Relaxed structures: amorphous Si77B18C5 at 2.479 g/cm³

A learned potential made each cell by melting and quenching, and DFT then relaxed it at 0 K.

A cell of the glass, at a fixed density (18 B, 5 C and 77 Si atoms), relaxed in r2SCAN+rVV10:
100
Lattice="11.7425 0 0 0 11.7425 0 0 0 11.7425" pbc="T T T"
Si 0.903 4.593 0.014
B 7.044 10.323 0.008
Si 1.612 2.451 0.347
Si 2.253 11.217 0.267
B 7.567 2.174 0.467
Si 8.287 8.74 0.505
Si 6.664 3.946 0.894
Si 5.789 1.119 1.023
Si 11.298 0.009 1.153
B 8.088 5.412 1.168
Si 0.143 8.167 1.343
Si 9.409 1.969 1.441
Si 10.183 9.76 1.397
Si 5.721 7.755 1.456
B 6.698 11.039 1.51
Si 3.974 6.244 1.613
B 7.62 7.078 1.559
Si 0.778 5.001 2.36
Si 7.975 0.377 2.513
Si 4.951 4.281 2.469
Si 1.858 1.757 2.557
Si 10.809 6.547 2.573
Si 1.788 11.189 2.575
Si 4.198 2.118 2.676
Si 9.081 4.631 2.749
Si 5.725 9.784 2.685
Si 2.388 6.57 3.228
B 9.925 2.811 3.318
Si 8.593 7.124 3.265
Si 0.198 3.099 3.476
Si 9.861 10.549 3.655
Si 3.842 10.7 3.671
Si 0.512 7.746 4.014
Si 0.351 10.116 4.082
Si 7.465 1.977 4.285
Si 6.199 3.991 4.416
Si 4.258 1.008 4.706
C 9.302 2.226 4.718
Si 6.723 9.295 4.733
Si 9.007 8.772 4.84
Si 7.851 5.557 4.955
Si 3.879 7.047 4.958
Si 9.437 0.393 5.43
Si 6.144 7.174 5.466
Si 3.626 9.329 5.479
Si 0.879 3.129 5.662
Si 2.214 1.167 5.876
B 9.71 2.769 6.116
Si 0.79 11.088 6.132
Si 6.229 1.121 6.195
Si 7.485 10.913 6.198
Si 11.718 6.669 6.337
Si 4.845 3.74 6.385
Si 2.632 4.348 6.523
C 11.087 3.284 6.757
Si 9.661 7.768 6.831
Si 2.978 6.569 7.026
B 10.895 4.852 7.087
Si 8.93 5.472 7.081
Si 1.946 9.405 7.119
Si 8.059 2.754 7.327
Si 10.748 0.172 7.419
B 1.395 7.58 7.481
Si 4.791 9.74 7.504
Si 5.227 7.343 7.64
Si 2.898 1.102 8.091
Si 5.088 1.996 8.085
Si 5.619 5.051 8.146
Si 11.477 2.221 8.296
Si 7.031 10.149 8.328
B 7.582 4.607 8.434
Si 2.117 3.942 8.76
Si 3.034 10.586 8.774
C 1.517 2.156 8.887
Si 0.107 5.268 8.998
Si 10.156 8.551 8.965
Si 0.476 7.522 9.242
Si 6.673 8.048 9.368
Si 10.049 10.823 9.379
Si 8.765 2.627 9.528
C 10.575 2.79 9.897
C 7.912 4.24 9.946
Si 4.068 4.636 9.894
B 5.824 2.109 9.962
B 1.659 1.334 10.191
Si 7.802 11.356 10.188
Si 8.711 7.42 10.339
B 10.868 4.324 10.523
B 7.31 1.528 10.607
Si 0.238 11.5 10.626
B 6.876 3.283 10.671
Si 3.321 9.569 10.847
B 5.135 3.327 10.948
Si 9.079 5.208 11.06
B 2.962 1.177 11.234
Si 1.701 7.927 11.176
Si 5.574 9.015 11.208
B 4.524 1.779 11.327
Si 11.153 1.91 11.443
Si 2.816 5.921 11.379

A cell of the glass, at a fixed density (18 B, 5 C and 77 Si atoms), relaxed in r2SCAN+rVV10:
100
Lattice="11.7425 0 0 0 11.7425 0 0 0 11.7425" pbc="T T T"
Si 10.88 2.927 0.001
Si 9.564 4.838 0.007
B 4.348 1.645 0.125
B 2.85 0.736 0.163
Si 2.032 5.851 0.16
Si 4.2 6.84 0.154
Si 1.371 3.646 0.532
Si 6.439 6.187 0.557
Si 9.373 11.01 0.755
Si 7.473 4.101 0.913
Si 3.914 4.336 1.036
Si 8.26 8.964 1.12
Si 6.03 9.861 1.402
Si 4.073 8.478 1.808
Si 1.763 8.859 1.813
Si 1.663 0.864 1.881
Si 10.612 5.74 1.892
Si 11.14 1.786 1.986
Si 1.052 6.624 2.116
Si 4.527 1.752 2.209
B 2.345 3.448 2.306
B 9.927 0.222 2.399
Si 9.269 7.474 2.613
Si 6.059 0.01 2.788
C 2.787 2.016 2.848
Si 7.239 6.289 2.831
B 7.234 4.319 2.89
Si 5.358 3.86 3.022
Si 8.233 0.878 3.22
Si 10.578 3.747 3.235
Si 1.447 10.696 3.194
Si 1.869 4.947 3.604
Si 8.419 3.116 3.851
Si 10.956 11.02 3.882
Si 3.97 7.658 4.003
Si 10.2 8.811 4.301
Si 4.04 5.256 4.564
Si 6.303 7.576 4.565
Si 2.595 1.783 4.692
Si 5.217 11.002 4.916
Si 0.238 4.039 5.026
Si 8.028 9.207 4.973
Si 2.906 11.224 4.983
Si 7.638 11.514 5.179
Si 4.542 3.006 5.277
B 0.88 2.236 5.543
Si 2.166 8.274 5.595
Si 11.585 7.679 5.796
Si 11.304 0.684 5.881
Si 7.851 3.031 6.092
B 6.191 0.428 6.349
B 6.036 2.187 6.275
Si 5.303 9.15 6.438
Si 10.938 5.544 6.529
Si 5.41 6.429 6.453
B 2.416 10.136 6.558
Si 8.611 5.171 6.744
Si 9.561 1.783 7.157
Si 3.237 6.96 7.235
Si 7.551 9.015 7.178
Si 1.466 2.86 7.327
Si 0.663 10.874 7.319
B 3.602 9.481 7.558
Si 11.527 8.815 7.834
Si 7.844 6.925 8.024
Si 5.51 11.115 7.972
Si 5.393 2.083 8.183
Si 2.594 4.82 8.153
Si 11.152 3.1 8.298
C 3.362 8.329 8.628
C 8.266 9.949 8.636
Si 2.44 1.342 8.761
Si 5.87 5.858 8.786
B 8.54 11.357 8.806
B 4.193 0.508 8.865
Si 10.926 5.294 8.915
B 8.934 1.099 9.087
Si 8.013 4.557 9.059
Si 4.509 3.98 9.245
B 6.722 10.03 9.2
Si 1.585 8.209 9.316
Si 9.684 8.838 9.287
Si 7.386 2.305 9.394
Si 1.255 5.952 9.714
C 8.742 7.258 9.694
Si 0.621 11.64 9.659
Si 4.756 7.799 9.784
Si 10.729 1.542 9.918
B 9.317 5.794 10.008
C 6.139 8.994 10.224
Si 4.315 11.578 10.729
Si 2.683 2.449 10.808
Si 10.826 10.105 10.899
Si 7.473 7.85 10.965
B 5.848 10.337 11.126
B 2.18 11.215 11.059
B 4.499 3.31 11.153
Si 1.293 9.446 11.326
Si 7.293 0.025 11.497
Si 6.394 2.288 11.544

A cell of the glass, at a fixed density (18 B, 5 C and 77 Si atoms), relaxed in r2SCAN+rVV10:
100
Lattice="11.7425 0 0 0 11.7425 0 0 0 11.7425" pbc="T T T"
B 6.941 11.204 0.077
Si 6.405 6.644 0.194
C 8.665 1.722 0.549
Si 1.138 4.59 0.485
C 4.948 1.456 0.669
Si 10.211 6.993 0.922
Si 5.032 8.403 0.922
Si 7.091 9.473 1.018
Si 3.288 0.85 1.326
Si 1.978 8.01 1.274
Si 0.292 2.603 1.438
Si 7.348 4.953 1.546
Si 4.117 4.457 1.745
Si 6.289 0.629 1.784
B 8.173 1.264 2.103
Si 2.243 5.866 2.092
Si 11.169 10.682 2.084
Si 11.56 8.401 2.207
Si 2.618 2.788 2.302
Si 9.36 5.501 2.512
Si 9.042 11.257 2.857
Si 5.867 4.353 3.23
Si 7.924 9.237 3.153
Si 4.824 8.269 3.252
Si 2.629 9.013 3.299
Si 3 11.328 3.312
B 0.076 2.454 3.447
Si 10.107 3.576 3.787
Si 5.249 11.644 3.797
Si 0.143 0.308 3.915
Si 8.106 2.302 3.885
B 1.711 3.204 4.016
Si 8.838 7.246 3.966
Si 1.856 5.2 4.352
Si 5.433 6.314 4.359
B 2.79 1.957 4.487
Si 10.979 7.924 4.477
Si 6.192 9.643 4.612
B 6.461 3.162 4.733
B 1.99 0.425 4.833
B 1.046 1.932 4.88
Si 4.812 1.983 5.016
Si 9.965 11.263 5.053
Si 0.007 6.064 5.546
Si 2.409 8.506 5.645
Si 3.518 6.388 5.686
Si 7.394 6.45 5.654
Si 10.268 4.364 5.962
Si 8.527 0.991 6.142
B 6.902 4.142 6.082
Si 2.867 10.847 6.148
Si 10.394 9.302 6.299
Si 0.218 2.735 6.506
B 8.384 4.828 6.614
Si 4.867 0.224 6.724
Si 6.565 8.565 6.736
Si 6.98 11.031 7.013
Si 3.77 2.712 7.211
Si 0.933 7.305 7.295
B 1.875 3.416 7.426
Si 5.39 4.371 7.447
Si 10.73 1.053 7.593
Si 2.233 5.354 7.655
B 4.201 6.018 7.662
Si 8.709 8.089 7.741
B 7.482 3.884 7.837
Si 11.604 10.545 7.959
Si 8.473 2.073 8.316
Si 4.857 7.877 8.299
Si 2.233 10.447 8.321
Si 8.397 5.669 8.536
Si 4.678 1.287 8.851
Si 1.408 2.667 9.206
B 6.553 4.373 9.254
B 3.443 9.054 9.287
Si 7.167 11.017 9.417
Si 2.548 0.661 9.498
C 7.771 1.037 9.638
Si 10.806 2.495 9.593
Si 0.212 7.607 9.584
Si 5.783 6.223 9.743
Si 3.393 5.825 9.759
Si 8.633 9.234 9.758
B 6.38 1.786 10.042
Si 10.875 9.68 9.989
Si 9.617 4.475 10.155
C 6.407 3.331 10.501
Si 2.342 7.816 10.459
Si 2.763 3.796 10.724
C 5.766 10.95 10.701
Si 4.26 9.899 10.905
Si 11.298 5.826 10.99
B 5.697 0.686 11.244
B 7.881 0.802 11.226
Si 2.31 11.293 11.482
Si 4.857 3.199 11.641
Si 7.987 3.445 11.623
Si 8.353 7.86 11.578
Si 11.681 11.164 11.64
Si 10.499 1.531 11.702

A cell of the glass, at a fixed density (18 B, 5 C and 77 Si atoms), relaxed in r2SCAN+rVV10:
100
Lattice="11.7425 0 0 0 11.7425 0 0 0 11.7425" pbc="T T T"
Si 7.645 3.724 0.072
B 1.166 6.024 0.061
B 8.254 7.65 0.053
Si 9.543 9.203 0.146
B 11.358 8.266 0.166
Si 1.428 10.146 0.286
Si 3.196 11.715 0.27
C 11.485 6.759 0.419
Si 9.712 0.333 0.455
B 5.442 8.698 0.606
B 2.544 6.966 0.65
Si 9.539 2.591 0.822
Si 11.632 3.61 0.774
Si 1.477 1.78 0.928
B 8.354 10.565 1.036
Si 7.048 0.255 1.271
Si 6.82 7.383 1.414
Si 4.664 3.953 1.452
Si 0.117 11.632 1.465
Si 10.95 5.606 1.742
Si 6.683 5.054 1.781
Si 2.909 5.428 1.948
Si 2.212 8.588 1.869
Si 4.363 9.362 2.147
Si 3.43 0.26 2.631
Si 1.945 3.319 2.671
B 7.789 10.62 2.686
Si 9.708 1.815 3.062
Si 4.734 2.208 3.075
Si 7.316 8.743 3.241
B 6.428 11.685 3.266
B 4.93 10.842 3.424
Si 1.23 0.081 3.528
Si 0.172 2.168 3.698
Si 9.87 5.898 3.781
Si 9.27 11.299 3.796
Si 7.735 4.896 3.86
B 6.415 1.518 4.01
Si 1.114 8.671 3.953
Si 3.279 5.784 4.253
Si 8.017 2.659 4.387
Si 5.262 8.722 4.378
Si 10.777 9.575 4.391
Si 9.093 8.01 4.501
Si 3.3 3.447 4.741
B 4.612 6.96 5.139
Si 1.425 6.768 5.335
Si 4.261 10.655 5.333
Si 6.446 6.157 5.397
Si 1.962 10.377 5.458
Si 5.415 2.283 5.621
Si 11.159 5.573 5.718
Si 11.529 2.102 5.915
Si 8.816 11.388 6.111
Si 9.165 1.952 6.328
Si 7.916 7.674 6.516
Si 2.26 2.45 6.631
Si 10.737 10.112 6.65
Si 6.147 4.261 6.77
B 3.92 7.117 6.764
Si 0.539 0.146 6.893
C 2.286 7.298 6.931
Si 4.99 0.366 6.976
Si 0.352 3.977 7.205
Si 9.44 6.087 7.26
Si 1.635 8.982 7.455
Si 7.039 11.056 7.568
Si 4.437 5.436 7.833
Si 5.037 8.495 7.769
B 6.988 8.956 7.877
C 11.515 8.986 7.974
Si 8.109 4.312 8.069
B 8.893 2.538 8.168
Si 2.51 4.098 8.417
Si 1.619 6.358 8.429
Si 11.157 7.136 8.415
Si 10.738 2.763 8.761
Si 3.341 9.557 9.005
Si 3.82 0.109 9.076
Si 7.909 1.053 9.061
Si 0.092 0.713 9.17
B 11.168 9.294 9.504
Si 8.056 8.774 9.628
C 9.688 9.656 9.995
Si 9.764 11.534 9.953
Si 7.487 5.373 10.077
Si 5.162 5.654 10.066
Si 2.102 1.427 10.201
B 2.415 3.42 10.314
Si 11.146 4.348 10.309
Si 2.08 7.724 10.369
Si 10.305 6.505 10.504
C 8.459 6.939 10.452
Si 6.301 2.113 10.624
B 0.585 9.017 10.702
Si 5.29 0.038 10.916
Si 4.374 3.586 10.864
B 1.251 4.522 11.002
Si 4.308 7.416 11.372
Si 6.716 9.931 11.393

A cell of the glass, at a fixed density (18 B, 5 C and 77 Si atoms), relaxed in r2SCAN+rVV10:
100
Lattice="11.7425 0 0 0 11.7425 0 0 0 11.7425" pbc="T T T"
Si 0.647 0.582 0.06
Si 8.505 9.181 0.153
Si 10.651 2.042 0.358
Si 1.786 8.246 0.446
B 5.074 10.799 0.433
B 10.325 8.516 0.492
Si 11.594 6.951 0.697
Si 8.476 5.351 0.934
Si 3.569 6.832 0.904
Si 5.554 3.283 1.126
Si 1.898 3.596 1.115
Si 4.907 1.054 1.188
Si 5.559 7.93 1.219
Si 8.692 1.2 1.266
B 5.452 9.842 1.743
B 1.372 0.01 1.844
Si 7.789 3.308 1.756
Si 2.712 1.462 1.899
Si 11.545 3.406 2.022
Si 10.5 5.443 2.057
Si 7.43 10.108 2.082
Si 10.605 9.593 2.194
Si 1.263 9.754 2.156
Si 7.2 6.786 2.354
Si 2.669 5.372 2.471
B 8.311 0.022 2.85
B 10.017 11.49 2.851
Si 4.65 4.273 3.081
Si 0.132 0.577 3.383
Si 4.937 0.69 3.488
Si 8.744 8.454 3.46
Si 4.49 10.151 3.479
B 11.736 2.555 3.832
Si 9.395 6.215 4.031
Si 7.995 3.328 4.059
Si 6.263 5.63 4.145
Si 7.133 1.131 4.229
Si 3.527 2.521 4.165
Si 2.36 9.394 4.172
B 9.234 0.433 4.294
Si 1.526 5.649 4.577
Si 10.012 2.292 4.742
Si 5.802 9.136 5.035
Si 1.39 3.325 5.068
B 7.971 5.074 5.104
Si 1.209 11.219 5.223
Si 11.195 6.462 5.472
Si 2.738 7.406 5.507
Si 5.041 7.028 5.565
Si 8.022 9.028 5.635
Si 8.892 11.144 5.964
Si 6.245 0.561 6.341
Si 4.101 1.484 6.26
Si 9.644 4.829 6.347
B 2.467 0.329 6.547
C 10.049 2.977 6.533
Si 11.075 10.653 6.55
C 1.115 3.21 6.978
B 7.618 5.026 6.989
Si 11.239 8.333 6.952
Si 5.379 10.235 7
B 11.361 3.34 7.351
Si 6.417 6.667 7.427
B 7.907 0.394 7.475
Si 3.098 10.428 7.534
Si 8.604 2.267 7.581
C 7.366 3.621 7.636
Si 1.75 8.436 7.552
B 7.567 8.382 7.625
Si 1.419 1.468 7.792
Si 4.356 3.087 7.94
Si 2.299 4.167 8.092
C 6.69 9.632 8.219
Si 11.203 0.428 8.447
Si 9.43 7.935 8.41
B 6.156 3.847 8.463
B 7.729 10.798 8.489
Si 8.997 5.656 8.582
Si 2.282 6.452 8.581
Si 10.776 4.235 9.113
Si 4.612 6.841 9.079
Si 5.62 8.953 9.621
Si 9.842 2.118 9.77
Si 3.052 10.935 9.821
Si 1.328 9.187 10.018
Si 2.155 1.357 10.099
B 6.14 4.412 10.084
Si 8.999 10.572 10.08
Si 4.333 2.313 10.2
Si 0.329 5.925 10.196
Si 10.871 8.184 10.293
Si 11.385 10.852 10.307
Si 2 4.26 10.531
Si 7.656 5.647 10.519
Si 5.698 0.47 10.626
B 4.777 10.44 10.616
Si 8.037 0.846 10.823
Si 4.039 5.37 10.875
C 5.139 3.816 11.11
Si 6.886 7.761 11.052

A cell of the glass, at a fixed density (18 B, 5 C and 77 Si atoms), relaxed in r2SCAN+rVV10:
100
Lattice="11.7425 0 0 0 11.7425 0 0 0 11.7425" pbc="T T T"
Si 4.385 1.872 0.219
B 1.312 0.289 0.296
Si 6.84 6.866 0.281
Si 9.034 10.056 0.538
Si 2.138 8.938 0.774
B 0.58 10.362 0.778
C 0.965 1.728 0.909
Si 4.969 5.781 1.06
Si 5.974 10.179 1.112
Si 10.602 7.793 1.203
Si 7.073 2.027 1.403
Si 9.406 2.171 1.473
Si 0.966 5.149 1.539
B 10.832 9.775 1.554
Si 8.875 4.428 1.657
Si 8.289 8.023 1.655
Si 3.708 10.437 1.742
Si 1.942 3.027 1.817
Si 5.598 3.754 1.956
B 3.963 2.544 2.087
Si 2.087 7.055 2.249
Si 0.26 1.025 2.458
B 0.113 10.798 2.451
Si 10.641 5.723 2.603
Si 4.131 6.327 3.182
B 10.501 10 3.246
Si 6.096 1.083 3.33
B 4.073 1.216 3.342
Si 6.789 10.587 3.318
B 3.045 2.597 3.596
Si 7.237 4.554 3.563
B 3.342 11.284 3.583
B 1.373 2.117 3.668
Si 9.652 1.625 3.756
Si 8.945 7.123 3.776
Si 1.535 10.322 3.84
Si 9.033 11.111 4.007
Si 1.242 8.021 4.148
B 2.646 1.058 4.325
Si 7.595 2.444 4.537
Si 3.768 4.231 4.528
Si 10.735 8.428 4.496
Si 4.816 10.283 4.595
Si 11.534 2.697 4.798
Si 11.465 5.044 4.831
Si 4.648 7.961 4.827
B 7.751 6.002 4.926
Si 1.939 5.119 5.671
Si 6.702 7.547 5.829
Si 2.611 7.351 5.879
Si 0.357 10.702 5.943
Si 1.747 0.827 6.11
Si 9.724 11.075 6.251
Si 6.552 1.725 6.48
Si 4.957 3.466 6.512
Si 5.968 11.153 6.474
B 0.287 2.152 6.654
Si 8.32 5.257 6.753
Si 10.572 8.209 6.817
Si 7.865 9.573 6.831
Si 11.449 5.921 7.129
Si 10.402 1.271 7.464
Si 1.5 3.576 7.471
Si 6.281 4.98 7.806
B 9.579 3.991 7.913
Si 1.518 7.362 7.903
Si 0.519 9.441 7.893
Si 5.563 7.19 8.031
Si 8.822 7.267 8.064
Si 3.528 2.693 8.225
Si 2.479 0.576 8.282
C 9.337 2.52 8.442
C 10.673 4.886 8.546
Si 7.545 2.044 8.576
C 7.964 8.839 8.609
Si 5.607 10.54 8.662
Si 3.465 6.893 9.07
B 6.45 8.689 9.078
Si 0.301 0.771 9.181
Si 0.351 4.042 9.437
Si 3.508 10.72 9.57
Si 7.314 0.038 9.674
B 10.097 1.996 9.711
Si 6.636 3.837 9.801
Si 9.824 6.088 9.764
Si 11.21 9.849 9.929
Si 8.83 9.965 9.852
C 11.556 2.391 10.127
Si 4.38 3.438 10.279
Si 3.405 8.635 10.577
Si 11.452 7.48 10.773
Si 3.485 5.469 10.938
Si 1.139 5.579 11.013
Si 5.76 8.635 11.003
B 11.689 11.489 11.124
Si 8.15 5.122 11.169
Si 9.739 0.703 11.373
B 0.177 1.562 11.373
Si 3.214 11.727 11.622
Si 6.323 0.443 11.718
